Relaxed surfaces of TlCl (Pm-3m)

Miller indices refer to the conventional cell with roughly a = 3.8 Å. A slab's termination, or an adsorbate's site, needn't be the most stable one. Unless it was free, the lattice is the bulk crystal's, which may come from another functional.

A (110) slab (6 Cl and 6 Tl atoms), relaxed in r2SCAN+rVV10:
12
Lattice="3.7937 0 0 0 5.365 0 0 0 27.8126" pbc="T T F"
Tl 0 0 7.249
Cl 1.897 2.683 7.296
Cl 1.897 0 9.791
Tl 0 2.683 9.866
Tl 0 0 12.558
Cl 1.897 2.683 12.618
Cl 1.897 0 15.194
Tl 0 2.683 15.255
Tl 0 0 17.947
Cl 1.897 2.683 18.021
Cl 1.897 0 20.517
Tl 0 2.683 20.563

A (110) slab (8 Cl and 8 Tl atoms), relaxed in r2SCAN+rVV10 with the first 4 atoms held:
16
Lattice="3.7937 0 0 0 5.365 0 0 0 33.1776" pbc="T T F"
Cl 1.897 0 15.248
Tl 0 2.683 15.248
Tl 0 0 17.93
Cl 1.897 2.683 17.93
Tl 0 0 7.257
Cl 1.897 2.683 7.299
Cl 1.897 0 9.805
Tl 0 2.683 9.865
Tl 0 0 12.575
Cl 1.897 2.683 12.602
Cl 1.897 0 20.576
Tl 0 2.683 20.603
Tl 0 0 23.313
Cl 1.897 2.683 23.372
Cl 1.897 0 25.879
Tl 0 2.683 25.921
